Relaxed point defects in ScHf4N5 (R-3m)

Each is one defect in a periodic cell, named by the atoms that it adds and removes. Nearby atoms may have rearranged, and its site needn't be the most stable one. Unless it was free, the lattice is the bulk crystal's, which may come from another functional.

One interstitial H atom (HHf28N35Sc7), relaxed in r2SCAN with the lattice free:
71
Lattice="-8.009 -2.7744 0 14.4163 -2.7744 0 24.0271 -4.624 13.0336" pbc="T T T"
Sc -4.817 -2.783 -0.001
Sc -1.596 -2.751 0.006
Sc 1.616 -2.787 -0.001
Sc 4.811 -2.763 -0.001
Sc 11.237 -2.793 0.006
Sc -0.021 -0.014 0.006
H 12.817 -3.703 0.639
N 7.998 -4.632 1.323
N 3.206 -1.853 1.331
N 9.625 -1.863 1.323
N 6.413 -1.838 1.323
N 11.098 -4.694 1.363
N 4.809 -4.492 1.363
N 0.119 -1.921 1.363
Hf 12.817 -3.703 2.524
Hf 0.005 -3.708 2.605
Hf 3.205 -3.701 2.603
Hf 6.413 -3.698 2.605
Hf 9.608 -3.702 2.605
Hf 16.023 -3.702 2.603
Hf 4.807 -0.931 2.603
N 9.608 -5.559 3.902
N 16.03 -5.554 3.902
N 12.814 -5.528 3.895
N 4.805 -2.769 3.902
N 8.012 -2.778 3.898
N 11.238 -2.787 3.895
N 14.4 -2.792 3.895
Hf 4.814 -4.618 5.202
Hf 8.012 -4.619 5.21
Hf 11.205 -4.627 5.202
Hf 14.424 -4.637 5.202
Hf 17.623 -4.627 5.228
Hf 20.834 -4.632 5.21
Hf 9.606 -1.857 5.21
N 11.225 -6.474 6.509
N 14.416 -6.469 6.52
N 17.62 -6.486 6.509
N 20.821 -6.484 6.52
N 9.622 -3.703 6.52
N 12.817 -3.703 6.499
N 16.014 -3.696 6.509
Hf 9.615 -5.559 7.814
Hf 22.428 -5.552 7.803
Hf 12.81 -5.545 7.824
Hf 16.026 -5.547 7.814
Hf 19.218 -5.55 7.814
Hf 25.641 -5.55 7.824
Hf 14.417 -2.787 7.824
N 19.226 -7.394 9.124
N 22.431 -7.393 9.121
N 25.624 -7.404 9.124
N 14.425 -4.633 9.124
N 17.623 -4.627 9.136
N 20.832 -4.634 9.121
N 24.021 -4.629 9.121
Hf 14.421 -6.463 10.422
Hf 17.617 -6.483 10.427
Hf 20.813 -6.483 10.422
Hf 24.041 -6.486 10.422
Hf 27.234 -6.477 10.416
Hf 30.435 -6.469 10.427
Hf 19.232 -3.705 10.427
N 22.428 -5.552 11.575
N 20.831 -8.323 11.71
N 24.028 -8.324 11.708
N 27.234 -8.333 11.71
N 30.435 -8.33 11.708
N 19.228 -5.552 11.708
N 25.626 -5.55 11.71
Sc 32.039 -7.402 13.028

One interstitial F atom (FHf36N45Sc9), relaxed in r2SCAN with the lattice free:
91
Lattice="4.812 8.3307 0.0031 4.812 -8.3307 -0.0031 0 7.4003 -13.0915" pbc="T T T"
Sc 4.818 -0.848 -13.056
Sc 3.216 1.84 -13.087
Sc 1.695 4.568 -13.058
Sc 4.818 4.613 -13.084
Sc 7.941 4.568 -13.058
Sc 1.608 10.17 -13.084
N 3.208 5.534 -11.753
N 6.428 5.534 -11.753
N 1.601 8.32 -11.751
N 4.818 8.318 -11.756
N 8.035 8.32 -11.751
N 3.208 11.103 -11.75
N 6.428 11.103 -11.75
N 4.818 2.766 -11.748
N 4.818 13.882 -11.442
Hf 4.818 0.925 -10.456
Hf 3.225 3.687 -10.459
Hf 6.411 3.687 -10.459
Hf 4.818 6.468 -10.468
Hf 3.215 9.245 -10.471
Hf 6.42 9.245 -10.471
Hf 1.629 6.476 -10.445
Hf 8.007 6.476 -10.445
Hf 4.818 12.009 -10.447
N 3.209 1.838 -9.162
N 6.427 1.838 -9.162
N 4.818 4.624 -9.159
N 4.818 -0.932 -9.149
N 1.612 4.611 -9.141
N 8.024 4.611 -9.141
N 3.211 7.398 -9.146
N 6.424 7.398 -9.146
N 4.818 10.178 -9.142
Hf 4.818 2.765 -7.859
Hf 4.818 8.313 -7.863
Hf 4.818 -2.78 -7.825
Hf 3.216 -0.001 -7.84
Hf 6.42 -0.001 -7.84
Hf 1.62 2.763 -7.838
Hf 8.015 2.763 -7.838
Hf 3.224 5.543 -7.844
Hf 6.411 5.543 -7.844
N 4.818 0.916 -6.53
N 3.206 3.696 -6.545
N 6.43 3.696 -6.545
N 1.624 6.467 -6.545
N 4.818 6.477 -6.533
N 8.012 6.467 -6.545
N 3.226 9.245 -6.544
N 6.41 9.245 -6.544
N 4.818 12.013 -6.543
Hf 4.818 -0.947 -5.251
Hf 3.213 1.842 -5.251
Hf 6.423 1.842 -5.251
Hf 1.603 4.621 -5.223
Hf 4.818 4.605 -5.241
Hf 8.032 4.621 -5.223
Hf 3.203 7.4 -5.23
Hf 6.433 7.4 -5.23
Hf 4.818 10.176 -5.219
N 4.818 -2.776 -3.925
N 3.221 -0.003 -3.931
N 6.415 -0.003 -3.931
N 1.625 2.76 -3.929
N 4.818 2.76 -3.93
N 8.011 2.76 -3.929
N 3.232 5.552 -3.918
N 6.404 5.552 -3.918
N 4.818 8.305 -3.925
Hf 4.818 -4.633 -2.624
Hf 3.224 -1.861 -2.615
Hf 6.411 -1.861 -2.615
Hf 1.605 0.923 -2.609
Hf 4.818 0.916 -2.637
Hf 8.03 0.923 -2.609
Hf 3.204 3.687 -2.61
Hf 6.432 3.687 -2.61
Hf 4.818 6.474 -2.646
N 1.81 -0.821 -1.418
N 7.825 -0.821 -1.418
N 4.818 4.391 -1.427
N 4.818 -6.489 -1.315
N 3.211 -3.71 -1.32
N 6.424 -3.71 -1.32
N 4.818 -0.929 -1.341
N 3.218 1.842 -1.343
N 6.417 1.842 -1.343
F 4.818 6.468 -0.56
Sc 3.226 0.002 -0.002
Sc 6.41 0.002 -0.002
Sc 4.818 2.761 -0.005

One interstitial Cu atom (CuHf36N45Sc9), relaxed in r2SCAN with the lattice free:
91
Lattice="4.8196 8.334 0.0064 4.8196 -8.334 -0.0064 0 7.398 -13.093" pbc="T T T"
Sc 3.216 1.853 -13.087
Sc 1.625 4.609 -13.092
Sc 4.807 4.609 -13.092
Cu 8.035 6.467 -12.555
N 4.831 2.764 -11.777
N 3.216 5.549 -11.768
N 6.42 11.098 -11.771
N 6.406 5.533 -11.737
N 1.634 8.339 -11.742
N 4.798 8.339 -11.742
N 8.035 8.345 -11.736
N 3.216 11.079 -11.739
N 4.845 13.867 -11.731
Hf 4.814 0.928 -10.48
Hf 3.216 3.686 -10.477
Hf 6.408 3.691 -10.485
Hf 1.619 6.461 -10.483
Hf 4.812 6.461 -10.483
Hf 3.216 9.244 -10.482
Hf 6.437 9.262 -10.474
Hf 4.843 12.025 -10.479
Hf 8.035 6.485 -10.199
N 3.216 1.839 -9.164
N 6.438 1.842 -9.164
N 1.6 4.629 -9.166
N 4.831 4.629 -9.166
N 8.035 4.581 -9.151
N 3.216 7.406 -9.156
N 4.813 10.176 -9.158
N 4.867 -0.918 -9.146
N 6.384 7.416 -9.14
Hf 6.416 -0.012 -7.859
Hf 1.607 2.772 -7.873
Hf 4.824 2.772 -7.873
Hf 8.035 2.791 -7.851
Hf 3.216 5.547 -7.867
Hf 4.835 8.321 -7.853
Hf 4.826 -2.789 -7.84
Hf 3.216 -0.001 -7.843
Hf 6.425 5.545 -7.834
N 3.216 3.69 -6.552
N 3.216 9.25 -6.559
N 3.216 -1.856 -6.518
N 1.609 0.932 -6.542
N 4.822 0.932 -6.542
N 0.016 3.684 -6.536
N 6.415 3.684 -6.536
N 1.623 6.471 -6.547
N 4.808 6.471 -6.547
Hf 4.839 -0.936 -5.242
Hf 3.216 1.846 -5.229
Hf 6.439 1.831 -5.241
Hf 1.61 4.628 -5.241
Hf 4.822 4.628 -5.241
Hf 8.035 4.615 -5.238
Hf 3.216 7.402 -5.222
Hf 6.412 7.398 -5.235
Hf 4.812 10.165 -5.235
N 3.216 -0.028 -3.957
N 1.59 2.776 -3.959
N 4.841 2.776 -3.959
N 4.81 -2.788 -3.938
N 6.419 -0.002 -3.92
N 8.035 2.779 -3.929
N 3.216 5.542 -3.931
N 6.441 5.546 -3.932
N 4.832 8.332 -3.914
Hf 1.636 0.938 -2.655
Hf 4.796 0.938 -2.655
Hf 3.216 3.671 -2.658
Hf 4.836 -4.639 -2.62
Hf 3.216 -1.851 -2.616
Hf 6.426 -1.867 -2.642
Hf 8.035 0.919 -2.644
Hf 6.415 3.695 -2.614
Hf 4.825 6.467 -2.635
N 4.824 -6.47 -1.367
N 3.216 -3.713 -1.355
N 6.407 -3.727 -1.36
N 1.63 -0.939 -1.365
N 4.802 -0.939 -1.365
N 8.035 -0.936 -1.413
N 3.216 1.842 -1.354
N 6.427 1.864 -1.361
N 4.844 4.607 -1.354
Sc 0.276 0.147 -0.094
Sc 6.155 0.147 -0.094
Sc 3.216 5.243 -0.111
Sc 3.216 0.005 -0.02
Sc 1.615 2.771 -0.019
Sc 4.817 2.771 -0.019

One interstitial B atom (BHf36N45Sc9), relaxed in r2SCAN with the lattice free:
91
Lattice="-4.783 -8.331 -0.0225 -9.6104 0.0256 -0.0212 -0.0487 7.3981 -13.1132" pbc="T T T"
N -12.82 0.022 -11.839
N -9.622 0.016 -11.842
N -6.42 -0.002 -11.829
N -11.225 2.798 -11.847
N -8.033 2.787 -11.838
N -4.828 2.78 -11.844
N -9.643 5.583 -11.833
N -6.442 5.57 -11.84
N -3.228 5.562 -11.821
Hf -12.824 -1.832 -10.572
Hf -9.646 -1.839 -10.583
Hf -6.407 -1.848 -10.574
Hf -11.228 0.948 -10.579
Hf -8.021 0.945 -10.559
Hf -9.624 3.721 -10.553
Hf -6.422 3.713 -10.574
Hf -3.237 3.678 -10.562
Hf -4.82 0.928 -10.545
N -11.224 -0.894 -9.261
N -8.031 -0.903 -9.292
N -4.817 -0.928 -9.267
N -9.637 1.859 -9.252
N -6.433 1.864 -9.267
N -8.031 4.639 -9.27
N -4.836 4.632 -9.283
N -1.625 4.612 -9.268
N -3.212 1.84 -9.235
Hf -8.031 -2.783 -8.08
Hf -11.238 -2.781 -7.965
Hf -4.798 -2.771 -7.923
Hf -9.618 0.022 -7.935
Hf -6.402 0.012 -7.922
Hf -3.22 -0.007 -7.915
Hf -8.014 2.802 -7.941
Hf -4.85 2.776 -7.949
Hf -1.611 2.774 -7.918
N -9.819 -1.72 -6.707
N -3.223 3.471 -6.683
N -11.146 -4.582 -6.588
B -6.45 -1.87 -6.585
N -12.79 -1.821 -6.616
N -11.218 0.949 -6.621
N -8.024 0.99 -6.6
N -4.795 0.952 -6.594
N -9.584 3.694 -6.598
N -7.663 -2.568 -6.095
Hf -9.397 -3.571 -5.375
Hf -12.752 -3.665 -5.312
Hf -11.218 -0.883 -5.267
Hf -4.795 -0.916 -5.279
Hf -9.622 1.871 -5.278
Hf -6.373 1.9 -5.286
Hf -6.278 -3.766 -5.215
Hf -8.003 -0.773 -5.208
Hf -3.196 1.844 -5.25
N -12.771 -5.511 -3.983
N -9.577 -5.48 -4.008
N -11.142 -2.77 -4.006
N -6.349 -5.564 -3.931
N -4.746 -2.785 -3.919
N -3.189 0.015 -3.941
N -9.6 0.064 -3.931
N -6.388 0.064 -3.92
N -7.986 -2.755 -3.726
Hf -11.159 -4.587 -2.674
Hf -7.974 -4.628 -2.637
Hf -4.761 -4.629 -2.619
Hf -9.605 -1.805 -2.636
Hf -6.383 -1.826 -2.63
Hf -3.181 -1.815 -2.638
Hf -4.77 0.935 -2.641
Hf -1.584 0.937 -2.611
Hf -7.994 0.976 -2.619
N -7.981 -6.458 -1.358
N -4.761 -6.467 -1.35
N -11.17 -6.443 -1.394
N -9.579 -3.674 -1.37
N -6.367 -3.682 -1.363
N -3.162 -3.688 -1.377
N -7.982 -0.891 -1.358
N -4.784 -0.906 -1.35
N -1.583 -0.924 -1.335
Sc -14.373 -8.292 -0.062
Sc -12.782 -5.521 -0.058
Sc -9.583 -5.531 -0.055
Sc -11.185 -2.75 -0.052
Sc -6.369 -5.541 -0.037
Sc -7.984 -2.754 -0.034
Sc -4.771 -2.757 -0.04
Sc -6.382 0.029 -0.038
Sc -3.184 0.019 -0.034

One interstitial O atom (Hf36N45OSc9), relaxed in r2SCAN with the lattice free:
91
Lattice="4.8129 8.3325 0.0038 4.8129 -8.3325 -0.0038 0 7.4007 -13.0926" pbc="T T T"
Sc 4.824 4.615 -13.087
Sc 3.21 7.414 -13.083
Sc 1.613 10.174 -13.079
Sc 4.808 10.174 -13.079
Sc 8.023 10.165 -13.087
Sc 6.41 12.948 -13.083
Sc 3.21 12.952 -13.083
N 4.811 2.771 -11.766
N 3.21 5.542 -11.765
N 6.412 5.544 -11.764
N 1.598 8.321 -11.768
N 4.822 8.321 -11.768
N 8.023 8.332 -11.765
N 3.21 11.11 -11.771
N 6.422 11.103 -11.762
N 4.822 13.877 -11.761
Hf 4.828 0.921 -10.51
Hf 3.21 3.7 -10.488
Hf 6.418 3.682 -10.504
Hf 1.619 6.479 -10.501
Hf 4.801 6.479 -10.501
Hf 8.023 6.472 -10.51
Hf 3.21 9.252 -10.468
Hf 6.406 9.253 -10.507
Hf 4.816 12.014 -10.5
N 4.813 -0.932 -9.202
N 3.21 1.836 -9.212
N 6.407 1.851 -9.188
N 1.604 4.622 -9.209
N 4.816 4.622 -9.209
N 8.023 4.62 -9.192
N 3.21 7.387 -9.188
N 6.42 7.4 -9.198
N 4.826 10.184 -9.184
Hf 4.842 -2.797 -7.889
Hf 3.21 0.019 -7.878
Hf 6.428 -0.001 -7.889
Hf 1.603 2.771 -7.872
Hf 4.818 2.771 -7.872
Hf 8.023 2.759 -7.883
Hf 6.391 5.535 -7.885
Hf 3.21 5.553 -7.871
Hf 4.805 8.331 -7.885
N 8.023 6.469 -6.857
N 6.404 -1.838 -6.553
N 4.826 0.899 -6.554
N 6.444 3.701 -6.554
N 9.602 3.701 -6.554
N 3.21 9.249 -6.552
N 6.408 9.232 -6.551
N 3.21 3.697 -6.549
N 4.83 6.494 -6.549
Hf 4.85 -0.914 -5.256
Hf 3.21 1.852 -5.265
Hf 1.615 4.613 -5.265
Hf 4.806 4.613 -5.265
Hf 8.023 4.592 -5.26
Hf 6.384 7.418 -5.253
Hf 6.409 1.853 -5.242
Hf 3.21 7.394 -5.237
Hf 4.824 10.185 -5.238
O 3.21 -1.853 -4.574
N 6.409 -0.009 -3.939
N 1.617 2.778 -3.914
N 4.803 2.778 -3.914
N 8.023 2.779 -3.936
N 3.21 5.539 -3.913
N 4.824 8.324 -3.935
N 5.07 -2.927 -3.832
N 3.21 0.289 -3.826
N 6.164 5.405 -3.828
Hf 4.807 -4.642 -2.593
Hf 3.21 -1.856 -2.566
Hf 6.426 -1.842 -2.586
Hf 1.588 0.925 -2.587
Hf 4.833 0.925 -2.587
Hf 8.023 0.914 -2.609
Hf 3.21 3.698 -2.598
Hf 6.427 3.69 -2.589
Hf 4.807 6.49 -2.582
N 4.822 -6.477 -1.326
N 3.21 -3.691 -1.325
N 6.428 -3.712 -1.322
N 1.625 -0.94 -1.33
N 4.796 -0.94 -1.33
N 8.023 -0.935 -1.318
N 3.21 1.86 -1.317
N 6.411 1.856 -1.322
N 4.806 4.62 -1.319
Sc 6.426 -0.003 0.001
Sc 9.621 -0.003 0.001

One interstitial He atom (HeHf36N45Sc9), relaxed in r2SCAN with the lattice free:
91
Lattice="4.8012 8.3135 0.0011 4.8012 -8.3135 -0.0011 0 7.388 -13.0694" pbc="T T T"
Sc 3.203 1.845 -13.067
He 8.005 6.464 -12.551
N 3.203 11.085 -11.75
N 4.803 2.767 -11.744
N 3.203 5.538 -11.742
N 6.354 5.507 -11.711
N 1.599 8.306 -11.749
N 4.807 8.306 -11.749
N 8.005 8.369 -11.71
N 6.405 11.081 -11.743
N 4.854 13.821 -11.71
Hf 4.803 0.926 -10.465
Hf 3.203 3.686 -10.461
Hf 6.399 3.686 -10.466
Hf 1.608 6.456 -10.464
Hf 4.799 6.456 -10.464
Hf 3.203 9.23 -10.469
Hf 6.405 9.239 -10.464
Hf 4.809 11.999 -10.465
Hf 8.005 6.462 -10.364
N 4.817 -0.922 -9.157
N 3.203 1.843 -9.155
N 6.404 1.842 -9.157
N 1.602 4.614 -9.157
N 4.804 4.614 -9.157
N 8.005 4.601 -9.156
N 3.203 7.387 -9.158
N 6.391 7.392 -9.156
N 4.804 10.156 -9.156
Hf 6.403 -0.005 -7.857
Hf 8.005 2.773 -7.856
Hf 4.805 8.309 -7.856
Hf 4.802 -2.772 -7.846
Hf 3.203 -0.005 -7.848
Hf 1.603 2.77 -7.848
Hf 4.804 2.77 -7.848
Hf 3.203 5.544 -7.847
Hf 6.406 5.542 -7.845
N 3.203 -1.855 -6.527
N 4.806 0.922 -6.538
N 3.203 3.689 -6.541
N 6.406 3.689 -6.534
N 1.6 6.461 -6.536
N 4.806 6.461 -6.536
N 3.203 9.237 -6.541
N 6.402 9.235 -6.536
N 4.802 12.003 -6.532
Hf 4.803 -0.929 -5.229
Hf 3.203 1.839 -5.222
Hf 6.402 1.839 -5.229
Hf 1.604 4.609 -5.234
Hf 4.803 4.609 -5.234
Hf 8.005 4.612 -5.214
Hf 3.203 7.381 -5.234
Hf 6.405 7.385 -5.228
Hf 4.806 10.152 -5.228
N 4.804 -2.778 -3.926
N 3.203 -0.01 -3.924
N 6.405 -0.002 -3.923
N 1.599 2.77 -3.924
N 4.807 2.77 -3.924
N 8.005 2.767 -3.925
N 3.203 5.537 -3.925
N 6.404 5.536 -3.925
N 4.803 8.312 -3.922
Hf 4.805 -4.622 -2.607
Hf 6.396 -1.854 -2.624
Hf 3.203 -1.848 -2.608
Hf 1.61 0.924 -2.62
Hf 4.797 0.924 -2.62
Hf 8.005 0.927 -2.628
Hf 3.203 3.687 -2.62
Hf 6.403 3.692 -2.606
Hf 4.812 6.459 -2.623
N 8.005 -0.93 -1.474
N 4.805 -6.475 -1.334
N 3.203 -3.699 -1.329
N 6.408 -3.699 -1.331
N 1.599 -0.925 -1.332
N 4.808 -0.925 -1.332
N 3.203 1.841 -1.337
N 6.403 1.838 -1.333
N 4.8 4.614 -1.33
Sc 1.607 -2.778 -0.002
Sc 4.8 -2.778 -0.002
Sc 0.077 0.039 -0.028
Sc 3.203 -0.001 -0.013
Sc 6.33 0.039 -0.028
Sc 1.604 2.768 -0.008
Sc 4.802 2.768 -0.008
Sc 3.203 5.456 -0.025

One interstitial S atom (Hf36N45SSc9), relaxed in r2SCAN with the lattice free:
91
Lattice="4.8328 8.3646 0.0038 4.8328 -8.3646 -0.0038 0 7.4292 -13.129" pbc="T T T"
Sc 3.225 1.853 -13.084
Sc 6.446 1.857 -13.089
Sc 4.841 4.637 -13.087
Sc 8.051 4.637 -13.087
Sc 6.446 7.427 -13.078
Sc 4.834 10.217 -13.081
Sc 3.393 7.525 -12.989
Sc 9.499 7.525 -12.989
Sc 6.446 12.809 -13.002
N 4.84 2.784 -11.764
N 6.446 5.568 -11.764
N 3.219 11.149 -11.76
N 3.25 5.552 -11.704
N 1.613 8.388 -11.71
N 4.867 8.38 -11.715
N 8.025 8.38 -11.715
N 6.446 11.114 -11.708
N 4.809 13.916 -11.7
Hf 4.838 0.941 -10.456
Hf 3.24 3.708 -10.463
Hf 6.446 3.709 -10.478
Hf 1.613 6.499 -10.483
Hf 4.857 6.494 -10.458
Hf 8.034 6.494 -10.458
Hf 3.221 9.306 -10.452
Hf 6.446 9.276 -10.462
Hf 4.819 12.072 -10.459
N 4.838 -0.944 -9.183
N 3.217 1.862 -9.157
N 6.446 1.853 -9.166
N 1.613 4.644 -9.187
N 4.822 4.641 -9.171
N 8.07 4.641 -9.171
N 3.221 7.42 -9.179
N 4.842 10.226 -9.153
N 6.446 7.433 -9.145
Hf 4.841 -2.791 -7.865
Hf 3.235 -0.004 -7.866
Hf 6.446 0.004 -7.876
Hf 1.613 2.8 -7.857
Hf 4.85 2.781 -7.875
Hf 8.042 2.781 -7.875
Hf 3.217 5.574 -7.861
Hf 6.446 5.561 -7.875
Hf 4.824 8.36 -7.862
N 6.446 -1.856 -6.568
N 4.838 0.935 -6.556
N 8.054 0.935 -6.556
N 3.239 3.702 -6.562
N 6.446 3.707 -6.551
N 9.652 3.702 -6.562
N 6.446 9.28 -6.558
N 4.851 6.506 -6.549
N 8.041 6.506 -6.549
Hf 4.854 -0.942 -5.268
Hf 3.215 1.867 -5.254
Hf 4.813 4.636 -5.261
Hf 8.079 4.636 -5.261
Hf 3.205 7.422 -5.264
Hf 6.446 7.434 -5.27
Hf 4.844 10.232 -5.251
Hf 6.446 1.846 -5.244
Hf 1.613 4.645 -5.247
N 3.517 0.155 -4.021
N 6.446 5.237 -4.031
N 4.542 8.52 -4.018
N 4.846 -2.8 -3.919
N 6.446 0.004 -3.916
N 1.613 2.803 -3.914
N 4.842 2.781 -3.922
N 8.049 2.781 -3.922
N 3.213 5.565 -3.916
N 6.446 7.428 -3.296
Hf 4.825 -4.66 -2.598
Hf 3.274 -1.89 -2.648
Hf 6.446 -1.849 -2.601
Hf 4.849 0.938 -2.571
Hf 8.043 0.938 -2.571
Hf 1.613 0.979 -2.644
Hf 3.234 3.704 -2.594
Hf 6.446 3.704 -2.573
Hf 4.785 6.474 -2.644
N 4.829 -6.492 -1.318
N 3.24 -3.735 -1.318
N 6.446 -3.716 -1.319
N 4.852 -0.936 -1.32
N 8.039 -0.936 -1.32
N 3.23 1.873 -1.315
N 6.446 1.853 -1.312
N 4.819 4.629 -1.314
S 1.613 -0.928 -0.966

One interstitial C atom (CHf36N45Sc9), relaxed in r2SCAN with the lattice free:
91
Lattice="-4.8214 -8.3521 -0.0001 -9.6428 0 0 0 7.424 -13.0411" pbc="T T T"
Sc -11.251 -0.937 -13.015
Sc -8.033 -0.937 -13.015
Sc -4.821 -0.933 -12.996
Sc -9.642 1.854 -13.018
Sc -6.421 1.856 -13.008
Sc -3.22 1.856 -13.008
Sc -8.035 4.643 -13.007
Sc -4.821 4.637 -13.021
Sc -1.606 4.643 -13.007
N -12.859 -0.009 -11.694
N -9.642 0.004 -11.69
N -6.425 -0.009 -11.694
N -11.245 2.785 -11.689
N -8.039 2.785 -11.689
N -4.821 2.783 -11.718
N -9.642 5.565 -11.688
N -6.438 5.564 -11.695
N -3.203 5.564 -11.695
Hf -12.859 -1.864 -10.404
Hf -9.642 -1.863 -10.446
Hf -6.425 -1.864 -10.404
Hf -11.253 0.917 -10.443
Hf -8.031 0.917 -10.443
Hf -4.821 0.945 -10.417
Hf -9.642 3.72 -10.404
Hf -6.408 3.701 -10.434
Hf -3.234 3.701 -10.434
N -4.821 -0.981 -9.079
N -11.239 -0.925 -9.126
N -8.045 -0.925 -9.126
N -9.642 1.842 -9.132
N -6.445 1.851 -9.139
N -3.196 1.851 -9.139
N -4.821 4.646 -9.134
N -8.075 4.659 -9.082
N -1.566 4.659 -9.082
Hf -11.236 -2.794 -7.849
Hf -8.048 -2.794 -7.849
Hf -9.642 -0.001 -7.812
Hf -6.427 0.019 -7.843
Hf -3.214 0.019 -7.843
Hf -8.011 2.774 -7.843
Hf -4.821 2.781 -7.836
Hf -1.63 2.774 -7.843
Hf -4.821 -2.785 -7.603
N -12.679 -1.755 -6.597
N -6.604 -1.755 -6.597
N -9.642 3.499 -6.602
N -9.642 -1.846 -6.511
N -11.237 0.917 -6.508
N -8.047 0.917 -6.508
N -4.821 0.959 -6.511
N -6.397 3.692 -6.512
N -3.244 3.692 -6.512
N -4.821 -2.793 -5.336
Hf -12.723 -3.789 -5.159
Hf -6.561 -3.789 -5.159
Hf -9.642 -3.699 -5.217
Hf -11.252 -0.936 -5.191
Hf -8.032 -0.936 -5.191
Hf -4.821 -0.785 -5.162
Hf -6.444 1.842 -5.213
Hf -3.197 1.842 -5.213
Hf -9.642 1.857 -5.197
N -12.838 -5.596 -3.867
N -9.642 -5.568 -3.884
N -6.445 -5.596 -3.867
N -11.217 -2.791 -3.864
N -8.067 -2.791 -3.864
C -4.821 -2.785 -3.876
N -9.642 0.001 -3.889
N -6.441 0.026 -3.866
N -3.2 0.026 -3.866
Hf -11.247 -4.643 -2.553
Hf -8.037 -4.643 -2.553
Hf -4.821 -4.636 -2.558
Hf -9.642 -1.86 -2.563
Hf -6.422 -1.857 -2.556
Hf -3.22 -1.857 -2.556
Hf -8.03 0.928 -2.562
Hf -4.821 0.928 -2.556
Hf -1.611 0.928 -2.562
N -11.247 -6.496 -1.293
N -8.037 -6.496 -1.293
N -4.821 -6.516 -1.293
N -9.642 -3.713 -1.289
N -6.444 -3.724 -1.294
N -3.197 -3.724 -1.294
N -8.053 -0.923 -1.289
N -4.821 -0.915 -1.294
N -1.588 -0.923 -1.289

One interstitial P atom (Hf36N45PSc9), relaxed in r2SCAN with the lattice free:
91
Lattice="-4.8067 -8.3506 -0.0148 -9.6385 0.0145 -0.0137 -0.0299 7.4166 -13.1479" pbc="T T T"
N -12.886 -0.012 -11.859
N -8.081 2.763 -11.86
N -4.852 2.758 -11.854
N -9.685 5.545 -11.851
N -6.467 5.555 -11.857
N -9.685 -0.023 -11.834
N -6.473 -0.022 -11.848
N -11.29 2.762 -11.835
N -3.26 5.541 -11.839
Hf -12.865 -1.879 -10.594
Hf -9.679 -1.886 -10.571
Hf -6.466 -1.887 -10.582
Hf -11.299 0.903 -10.551
Hf -8.088 0.921 -10.595
Hf -4.854 0.921 -10.576
Hf -9.681 3.674 -10.594
Hf -6.468 3.691 -10.573
Hf -3.265 3.687 -10.557
N -4.851 -0.957 -9.508
N -8.094 -0.917 -9.294
N -6.49 1.872 -9.295
N -8.056 4.584 -9.292
N -4.882 4.604 -9.255
N -1.639 4.574 -9.277
N -11.314 -0.919 -9.224
N -9.684 1.832 -9.244
N -3.245 1.791 -9.21
Hf -4.779 -2.94 -8.037
Hf -8.129 -2.846 -7.976
Hf -6.543 0.106 -8.032
Hf -11.263 -2.8 -7.946
Hf -3.371 -0.096 -7.866
Hf -9.697 -0.023 -7.909
Hf -1.662 2.744 -7.897
Hf -8.049 2.778 -7.921
Hf -4.854 2.768 -7.927
N -5.071 -1.078 -7.149
N -9.704 -1.878 -6.591
P -6.472 -1.887 -6.577
N -1.67 0.882 -6.612
N -8.09 0.958 -6.602
N -9.644 3.655 -6.603
N -6.45 3.703 -6.575
N -3.274 3.657 -6.578
N -12.64 -1.988 -6.485
N -4.836 1.174 -6.468
Hf -12.875 -3.729 -5.267
Hf -9.646 -3.72 -5.265
Hf -9.671 1.841 -5.25
Hf -6.449 -3.814 -5.206
Hf -11.241 -0.913 -5.243
Hf -8.13 -0.907 -5.203
Hf -6.462 1.843 -5.246
Hf -3.203 1.848 -5.231
Hf -4.755 -0.901 -5.095
N -12.841 -5.562 -3.945
N -9.653 -5.567 -3.939
N -6.439 -5.603 -3.89
N -11.252 -2.804 -3.938
N -8.063 -2.802 -3.89
N -4.805 -2.805 -3.883
N -9.676 0.001 -3.89
N -6.429 0.008 -3.889
N -3.211 -0.001 -3.87
Hf -8.042 -4.652 -2.614
Hf -4.826 -4.672 -2.615
Hf -11.257 -4.649 -2.617
Hf -9.652 -1.863 -2.609
Hf -6.446 -1.871 -2.609
Hf -3.193 -1.876 -2.593
Hf -8.062 0.929 -2.616
Hf -4.826 0.947 -2.592
Hf -1.626 0.909 -2.587
N -9.654 -3.723 -1.359
N -11.256 -6.504 -1.35
N -8.039 -6.504 -1.327
N -4.821 -6.51 -1.331
N -6.436 -3.72 -1.346
N -3.226 -3.732 -1.339
N -1.617 -0.951 -1.312
N -8.041 -0.942 -1.341
N -4.836 -0.944 -1.338
Sc -12.852 -5.573 -0.025
Sc -9.653 -5.579 -0.019
Sc -6.437 -5.579 -0.029
Sc -8.043 -2.799 -0.022
Sc -4.829 -2.801 -0.008
Sc -1.627 -2.808 -0.008
Sc -9.654 -0.007 -0.031
Sc -6.442 -0.004 -0.012
Sc -3.238 -0.02 -0.009
